Relaxed structures: I41/a CaWO4(112) on R-3m BaNiF6(10-10)

1 cell of CaWO4(112) on 1 of BaNiF6(10-10), with [11-1] along [0001]; the film is strained by +2.7% and −1.8% in the plane and +0.2% along its normal. The learned potential PET-MAD placed the film on the substrate, for up to three pairs of terminations. DFT then relaxed up to 6 Å on each side of the interface, with the rest of the substrate held and the rest of the film rigid, and the same atoms of each slab alone.

The interface (9 Ba, 12 Ca, 54 F, 9 Ni, 48 O and 12 W atoms), relaxed in r2SCAN+rVV10:
144
Lattice="6.913 0 0 0 7.2476 0 0 0 51.84" pbc="T T F"
F 4.551 0.002 6.533
F 6.704 1.224 7.223
F 6.718 6.045 7.217
Ni 5.646 0.003 7.919
Ba 2.163 0.003 8.105
F 4.587 1.271 8.639
F 4.596 5.967 8.628
F 0.101 3.626 8.671
F 2.233 2.408 9.284
F 2.23 4.847 9.285
F 6.691 0.001 9.391
Ni 1.189 3.625 10.055
Ba 4.68 3.625 10.101
F 0.163 2.381 10.802
F 0.164 4.865 10.808
F 2.381 7.245 10.801
F 4.504 1.238 11.495
F 2.292 3.623 11.468
F 4.507 6.014 11.493
Ni 3.453 0 12.223
Ba 6.901 0.001 12.207
F 2.397 1.238 12.937
F 4.701 3.624 12.885
F 2.397 6.009 12.937
F 6.82 2.386 13.6
F 6.82 4.862 13.6
F 4.516 0 13.652
Ba 2.304 3.624 14.314
Ni 5.761 3.624 14.314
F 0.093 0 14.977
F 4.701 2.386 15.029
F 4.701 4.862 15.029
F 2.212 1.238 15.692
F 6.82 3.624 15.744
F 2.212 6.009 15.692
Ni 1.152 0 16.407
Ba 4.609 0 16.407
F 0.093 1.238 17.121
F 2.397 3.624 17.069
F 0.093 6.009 17.121
F 2.212 0 17.836
F 4.516 2.386 17.784
F 4.516 4.862 17.784
Ba 0 3.624 18.499
Ni 3.456 3.624 18.499
F 4.701 0 19.161
F 2.397 2.386 19.214
F 2.397 4.862 19.214
F 6.82 1.238 19.876
F 4.516 3.624 19.928
F 6.82 6.009 19.876
Ba 2.316 7.245 20.591
Ni 5.764 7.241 20.589
F 4.717 1.223 21.328
F 4.711 6 21.293
F 0.048 3.73 21.363
F 2.172 2.445 21.919
F 6.833 7.219 22.016
F 2.197 4.911 22.116
Ni 1.156 3.626 22.763
Ba 4.596 3.599 22.817
F 2.511 0.151 23.397
F 0.106 2.351 23.426
F 0.127 4.812 23.616
F 4.636 6.054 24.009
F 2.235 3.481 24.139
F 4.614 1.27 24.209
Ba 0.119 0.035 24.695
Ni 3.555 7.214 24.817
F 2.494 5.918 25.336
F 2.487 1.081 25.735
O 5.31 3.034 26.217
F 4.655 7.118 26.245
O 1.416 3.172 27.226
O 3.698 4.809 27.595
O 0.992 6.077 27.602
W 5.434 2.721 27.915
O 6.457 1.227 28.045
W 2.002 4.619 28.039
Ca 1.927 1.021 28.082
Ca 5.455 6.263 28.229
O 3.865 2.215 28.654
O 6.149 4.138 28.802
O 3.305 6.725 29.374
O 1.954 4.268 29.816
O 1.545 1.246 30.42
O 6.215 6.722 30.355
O 5.802 2.305 30.875
Ca 3.367 2.705 31.075
Ca 6.811 4.498 31.113
W 3.275 6.322 31.118
W 6.864 0.914 31.181
O 4.336 4.902 31.331
O 3.956 0.5 31.944
O 1.664 6.026 31.859
O 1.211 2.967 32.424
O 6.798 0.546 32.932
O 4.068 3.074 33.42
O 6.376 4.785 33.514
O 3.679 5.871 33.985
Ca 4.687 0.853 34.217
W 1.173 2.653 34.197
Ca 1.242 6.281 34.232
W 4.758 4.483 34.253
O 2.248 1.264 34.47
O 6.468 2.351 34.935
O 1.859 4.061 35.035
O 6.044 6.59 35.517
O 4.718 4.17 36.025
O 1.988 6.697 36.513
O 4.296 1.161 36.607
O 1.599 2.247 37.078
W 2.678 0.86 37.346
Ca 6.075 2.657 37.325
Ca 2.608 4.477 37.31
W 6.006 6.277 37.29
O 0.169 4.888 37.563
O 4.389 5.975 38.028
O 6.693 0.438 38.128
O 3.965 2.967 38.61
O 2.639 0.546 39.118
O 6.819 3.024 39.603
O 2.178 4.74 39.7
O 6.421 5.868 40.23
W 3.937 2.619 40.365
W 0.568 4.448 40.446
Ca 3.951 6.275 40.445
Ca 0.509 0.806 40.452
O 4.994 1.221 40.65
O 2.355 2.255 41.124
O 4.554 4.071 41.191
O 1.855 6.469 41.749
O 0.521 4.003 42.18
O 4.644 6.636 42.746
O 0.083 1.256 42.845
O 4.387 2.342 43.395
Ca 2.041 2.495 43.409
Ca 5.239 4.536 43.365
W 1.82 6.143 43.536
W 5.387 0.838 43.559
O 2.847 4.704 43.922
O 0.177 5.797 44.107
O 2.384 0.364 44.335
O 5.561 0.615 45.246

The strained slab of I41/a CaWO4(112) alone (12 Ca, 48 O and 12 W atoms), relaxed in r2SCAN+rVV10:
72
Lattice="6.913 0 0 0 7.2476 0 0 0 32" pbc="T T F"
O 5.252 2.874 6.549
O 1.503 3.163 7.456
O 3.732 4.949 7.673
O 1.061 6.053 7.862
W 5.429 2.674 8.239
W 2.092 4.62 8.257
Ca 1.865 1.02 8.364
O 6.435 1.175 8.416
Ca 5.578 6.225 8.4
O 3.815 2.257 8.941
O 6.167 4.136 9.039
O 3.367 6.743 9.589
O 2.054 4.294 10.042
O 6.239 6.684 10.585
O 1.551 1.242 10.654
O 5.818 2.293 11.105
Ca 3.385 2.699 11.332
Ca 6.855 4.486 11.338
W 3.32 6.31 11.328
W 6.871 0.889 11.403
O 4.379 4.892 11.563
O 1.706 6.028 12.073
O 3.997 0.485 12.167
O 1.253 2.966 12.652
O 6.84 0.545 13.161
O 4.11 3.073 13.648
O 6.418 4.784 13.742
O 3.721 5.871 14.213
Ca 4.729 0.853 14.446
W 1.215 2.653 14.425
W 4.8 4.483 14.482
Ca 1.284 6.28 14.461
O 2.29 1.263 14.698
O 6.51 2.35 15.163
O 1.901 4.061 15.263
O 6.086 6.59 15.745
O 4.761 4.169 16.253
O 2.03 6.697 16.741
O 4.338 1.16 16.835
O 1.641 2.247 17.306
Ca 2.65 4.476 17.539
W 6.048 6.277 17.518
W 2.72 0.859 17.575
Ca 6.118 2.657 17.554
O 0.211 4.887 17.791
O 4.431 5.974 18.256
O 6.735 0.437 18.356
O 4.007 2.966 18.838
O 2.681 0.545 19.346
O 6.861 3.024 19.831
O 2.221 4.74 19.929
O 6.463 5.867 20.459
W 3.979 2.619 20.593
Ca 0.551 0.805 20.68
W 0.61 4.448 20.675
Ca 3.993 6.275 20.673
O 5.036 1.22 20.878
O 2.397 2.254 21.353
O 4.596 4.07 21.42
O 1.897 6.468 21.977
O 0.564 4.002 22.409
O 4.687 6.635 22.974
O 0.125 1.255 23.073
O 4.429 2.342 23.624
Ca 2.083 2.494 23.637
Ca 5.281 4.536 23.594
W 5.429 0.838 23.787
W 1.862 6.143 23.765
O 2.889 4.703 24.151
O 0.219 5.797 24.336
O 2.426 0.363 24.564
O 5.603 0.615 25.474
